Relaxed crystal structures

Na3DyCl6 (P21/c), relaxed in r2SCAN+rVV10:
{"group": "P2_1/c", "cell": {"a": 6.701, "b": 7.222, "c": 11.936, "beta": 122.91}, "sites": [["Na", "2a", 0, 0, 0], ["Na", "4e", 0.2074, 0.0882, 0.7415], ["Dy", "2d", 0.5, 0, 0.5], ["Cl", "4e", 0.1115, 0.1802, 0.4313], ["Cl", "4e", 0.2514, 0.6918, 0.4203], ["Cl", "4e", 0.4056, 0.0627, 0.2577]]}

Na2PtCl6 (P21/c), relaxed in r2SCAN+rVV10:
{"group": "P2_1/n", "cell": {"a": 6.442, "b": 6.75, "c": 9.305, "beta": 91.17}, "sites": [["Pt", "2a", 0, 0, 0], ["Na", "4e", 0.5293, 0.0875, 0.2421], ["Cl", "4e", 0.2934, 0.1869, 0.9467], ["Cl", "4e", 0.1793, 0.7085, 0.9502], ["Cl", "4e", 0.8907, 0.0202, 0.76]]}

KNaCl2 (P4/mmm), relaxed in r2SCAN+rVV10:
{"group": "P4/mmm", "cell": {"a": 4.221, "c": 5.966}, "sites": [["Na", "1a", 0, 0, 0], ["K", "1d", 0.5, 0.5, 0.5], ["Cl", "1c", 0.5, 0.5, 0], ["Cl", "1b", 0, 0, 0.5]]}

NaInCl2 (P4/mmm), relaxed in r2SCAN+rVV10:
{"group": "P4/mmm", "cell": {"a": 4.283, "c": 6.059}, "sites": [["Na", "1a", 0, 0, 0], ["In", "1d", 0.5, 0.5, 0.5], ["Cl", "1c", 0.5, 0.5, 0], ["Cl", "1b", 0, 0, 0.5]]}

Na6BaCl8 (Fm-3m), relaxed in r2SCAN+rVV10:
{"group": "Fm-3m", "cell": {"a": 11.384}, "sites": [["Ba", "4a", 0, 0, 0], ["Na", "24d", 0, 0.25, 0.25], ["Cl", "8c", 0.25, 0.25, 0.25], ["Cl", "24e", 0.2604, 0, 0]]}

KNaCl2 (Imma), relaxed in r2SCAN+rVV10:
{"group": "Imma", "cell": {"a": 5.982, "b": 5.979, "c": 23.461}, "sites": [["Na", "4e", 0, 0.25, 0.1838], ["Na", "4e", 0, 0.25, 0.9411], ["K", "4e", 0, 0.25, 0.4333], ["K", "4e", 0, 0.25, 0.6915], ["Cl", "4e", 0, 0.25, 0.0621], ["Cl", "4e", 0, 0.25, 0.3019], ["Cl", "4e", 0, 0.25, 0.5621], ["Cl", "4e", 0, 0.25, 0.8236]]}

KNaCl2 (Pmmn), relaxed in r2SCAN+rVV10:
{"group": "Pmmn", "origin": 2, "cell": {"a": 4.166, "b": 5.985, "c": 25.145}, "sites": [["Na", "2a", 0.25, 0.25, 0.0433], ["Na", "2a", 0.25, 0.25, 0.2051], ["Na", "2a", 0.25, 0.25, 0.368], ["K", "2a", 0.25, 0.25, 0.5377], ["K", "2a", 0.25, 0.25, 0.7108], ["K", "2a", 0.25, 0.25, 0.8833], ["Cl", "2b", 0.25, 0.75, 0.8751], ["Cl", "2b", 0.25, 0.75, 0.7135], ["Cl", "2b", 0.25, 0.75, 0.555], ["Cl", "2b", 0.25, 0.75, 0.3757], ["Cl", "2b", 0.25, 0.75, 0.203], ["Cl", "2b", 0.25, 0.75, 0.0289]]}

K11Na10Cl21 (C2/m), relaxed in r2SCAN+rVV10:
{"group": "C2/m", "cell": {"a": 24.652, "b": 5.991, "c": 15.045, "beta": 92.57}, "sites": [["K", "2a", 0, 0, 0], ["K", "4i", 0.0481, 0, 0.6107], ["K", "4i", 0.1914, 0, 0.4862], ["K", "4i", 0.2387, 0, 0.097], ["K", "4i", 0.2865, 0, 0.7078], ["K", "4i", 0.476, 0, 0.1962], ["Na", "4i", 0.0952, 0, 0.233], ["Na", "4i", 0.1422, 0, 0.8635], ["Na", "4i", 0.3358, 0, 0.3244], ["Na", "4i", 0.3814, 0, 0.9517], ["Na", "4i", 0.429, 0, 0.5775], ["Cl", "2b", 0, 0.5, 0], ["Cl", "4i", 0.024, 0, 0.8065], ["Cl", "4i", 0.0747, 0, 0.4114], ["Cl", "4i", 0.1192, 0, 0.0489], ["Cl", "4i", 0.1639, 0, 0.6847], ["Cl", "4i", 0.2184, 0, 0.2927], ["Cl", "4i", 0.264, 0, 0.9036], ["Cl", "4i", 0.319, 0, 0.5089], ["Cl", "4i", 0.3586, 0, 0.1381], ["Cl", "4i", 0.404, 0, 0.7651], ["Cl", "4i", 0.4526, 0, 0.3956]]}

K10Na9Cl19 (C2/m), relaxed in r2SCAN+rVV10:
{"group": "C2/m", "cell": {"a": 24.655, "b": 5.995, "c": 15.062, "beta": 115.52}, "sites": [["Na", "2a", 0, 0, 0], ["Na", "4i", 0.0507, 0, 0.4142], ["Na", "4i", 0.2103, 0, 0.6927], ["Na", "4i", 0.2621, 0, 0.0997], ["Na", "4i", 0.4756, 0, 0.7958], ["K", "4i", 0.1036, 0, 0.8354], ["K", "4i", 0.1587, 0, 0.2687], ["K", "4i", 0.3124, 0, 0.5161], ["K", "4i", 0.3679, 0, 0.9466], ["K", "4i", 0.4229, 0, 0.3778], ["Cl", "2b", 0, 0.5, 0], ["Cl", "4i", 0.0264, 0, 0.2068], ["Cl", "4i", 0.0751, 0, 0.6151], ["Cl", "4i", 0.1296, 0, 0.0513], ["Cl", "4i", 0.1786, 0, 0.4891], ["Cl", "4i", 0.2364, 0, 0.8974], ["Cl", "4i", 0.2877, 0, 0.2971], ["Cl", "4i", 0.3366, 0, 0.7301], ["Cl", "4i", 0.3952, 0, 0.161], ["Cl", "4i", 0.4486, 0, 0.5982]]}

K13Na12Cl25 (C2/m), relaxed in r2SCAN+rVV10:
{"group": "C2/m", "cell": {"a": 29.495, "b": 5.988, "c": 15.232, "beta": 101.17}, "sites": [["K", "2a", 0, 0, 0], ["K", "4i", 0.0405, 0, 0.4004], ["K", "4i", 0.0831, 0, 0.8011], ["K", "4i", 0.1237, 0, 0.2014], ["K", "4i", 0.1635, 0, 0.6024], ["K", "4i", 0.2041, 0, 0.0017], ["K", "4i", 0.245, 0, 0.4035], ["Na", "4i", 0.2833, 0, 0.8027], ["Na", "4i", 0.323, 0, 0.1991], ["Na", "4i", 0.3647, 0, 0.603], ["Na", "4i", 0.4029, 0, -0.0008], ["Na", "4i", 0.4424, 0, 0.399], ["Na", "4i", 0.4806, 0, 0.8009], ["Cl", "2b", 0, 0.5, 0], ["Cl", "4i", 0.0202, 0, 0.2002], ["Cl", "4i", 0.0611, 0, 0.601], ["Cl", "4i", 0.1016, 0, 0.0012], ["Cl", "4i", 0.1425, 0, 0.4023], ["Cl", "4i", 0.1882, 0, 0.802], ["Cl", "4i", 0.2289, 0, 0.2019], ["Cl", "4i", 0.2709, 0, 0.6122], ["Cl", "4i", 0.309, 0, -0.0005], ["Cl", "4i", 0.3488, 0, 0.4006], ["Cl", "4i", 0.3826, 0, 0.8011], ["Cl", "4i", 0.421, 0, 0.1992], ["Cl", "4i", 0.4613, 0, 0.6019]]}

K21Na19Cl40 (Imm2), relaxed in r2SCAN+rVV10:
{"group": "Imm2", "cell": {"a": 23.915, "b": 5.991, "c": 29.5}, "sites": [["K", "2a", 0, 0, 0.9967], ["K", "2a", 0, 0, 0.2022], ["Na", "2a", 0, 0, 0.4016], ["Na", "2a", 0, 0, 0.6001], ["Na", "2a", 0, 0, 0.7967], ["Cl", "2a", 0, 0, 0.0997], ["Cl", "2a", 0, 0, 0.3067], ["Cl", "2a", 0, 0, 0.5026], ["Cl", "2a", 0, 0, 0.6991], ["Cl", "2a", 0, 0, 0.8911], ["K", "4c", 0.1249, 0, 0.096], ["K", "4c", 0.1245, 0, 0.3016], ["Na", "4c", 0.1223, 0, 0.5042], ["Na", "4c", 0.1236, 0, 0.7], ["Na", "4c", 0.1234, 0, 0.8969], ["Cl", "4c", 0.1248, 0, 0.1986], ["Cl", "4c", 0.1176, 0, 0.4087], ["Cl", "4c", 0.123, 0, 0.6016], ["Cl", "4c", 0.1238, 0, 0.7979], ["Cl", "4c", 0.1246, 0, 0.9915], ["K", "4c", 0.2494, 0, 0.9964], ["K", "4c", 0.2499, 0, 0.2002], ["K", "4c", 0.248, 0, 0.4044], ["Na", "4c", 0.2486, 0, 0.6022], ["Na", "4c", 0.2471, 0, 0.7954], ["Cl", "4c", 0.2498, 0, 0.0987], ["Cl", "4c", 0.2493, 0, 0.3021], ["Cl", "4c", 0.2487, 0, 0.5085], ["Cl", "4c", 0.2475, 0, 0.6987], ["Cl", "4c", 0.2424, 0, 0.8902], ["K", "4c", 0.3732, 0, 0.8946], ["K", "4c", 0.375, 0, 0.0996], ["K", "4c", 0.3749, 0, 0.3044], ["Na", "4c", 0.375, 0, 0.5028], ["Na", "4c", 0.3745, 0, 0.6965], ["Cl", "4c", 0.3744, 0, 0.9973], ["Cl", "4c", 0.375, 0, 0.2018], ["Cl", "4c", 0.3743, 0, 0.4089], ["Cl", "4c", 0.3744, 0, 0.6001], ["Cl", "4c", 0.3737, 0, 0.7903], ["K", "2b", 0, 0.5, 0.4945], ["K", "2b", 0, 0.5, 0.6996], ["K", "2b", 0, 0.5, 0.9041], ["Na", "2b", 0, 0.5, 0.1027], ["Na", "2b", 0, 0.5, 0.2962], ["Cl", "2b", 0, 0.5, 0.5975], ["Cl", "2b", 0, 0.5, 0.8015], ["Cl", "2b", 0, 0.5, 0.0091], ["Cl", "2b", 0, 0.5, 0.1992], ["Cl", "2b", 0, 0.5, 0.3899]]}

K11Na10Cl21 (Imm2), relaxed in r2SCAN+rVV10:
{"group": "Imm2", "cell": {"a": 12.589, "b": 5.991, "c": 29.353}, "sites": [["Na", "2a", 0, 0, 0], ["Na", "2a", 0, 0, 0.1409], ["Na", "2a", 0, 0, 0.2855], ["K", "2a", 0, 0, 0.4277], ["K", "2a", 0, 0, 0.5743], ["K", "2a", 0, 0, 0.7196], ["Na", "2a", 0, 0, 0.8628], ["Na", "4c", 0.3342, 0, 0.0011], ["Na", "4c", 0.3293, 0, 0.1402], ["K", "4c", 0.3324, 0, 0.2817], ["K", "4c", 0.3286, 0, 0.4259], ["K", "4c", 0.3348, 0, 0.5723], ["K", "4c", 0.3364, 0, 0.7205], ["Na", "4c", 0.3364, 0, 0.861], ["Cl", "4c", 0.1666, 0, 0.0707], ["Cl", "4c", 0.1563, 0, 0.2091], ["Cl", "4c", 0.1579, 0, 0.3512], ["Cl", "4c", 0.1659, 0, 0.5006], ["Cl", "4c", 0.1694, 0, 0.6469], ["Cl", "4c", 0.1659, 0, 0.7981], ["Cl", "4c", 0.169, 0, 0.9316], ["Cl", "2b", 0, 0.5, 0.5702], ["Cl", "2b", 0, 0.5, 0.7034], ["Cl", "2b", 0, 0.5, 0.8549], ["Cl", "2b", 0, 0.5, 0.9981], ["Cl", "2b", 0, 0.5, 0.1456], ["Cl", "2b", 0, 0.5, 0.297], ["Cl", "2b", 0, 0.5, 0.4317]]}

KNaCl2 (Imma), relaxed in r2SCAN:
{"group": "Imma", "cell": {"a": 6.036, "b": 6.032, "c": 23.641}, "sites": [["Na", "4e", 0, 0.25, 0.1842], ["Na", "4e", 0, 0.25, 0.9408], ["K", "4e", 0, 0.25, 0.4336], ["K", "4e", 0, 0.25, 0.6913], ["Cl", "4e", 0, 0.25, 0.0621], ["Cl", "4e", 0, 0.25, 0.302], ["Cl", "4e", 0, 0.25, 0.5622], ["Cl", "4e", 0, 0.25, 0.8234]]}
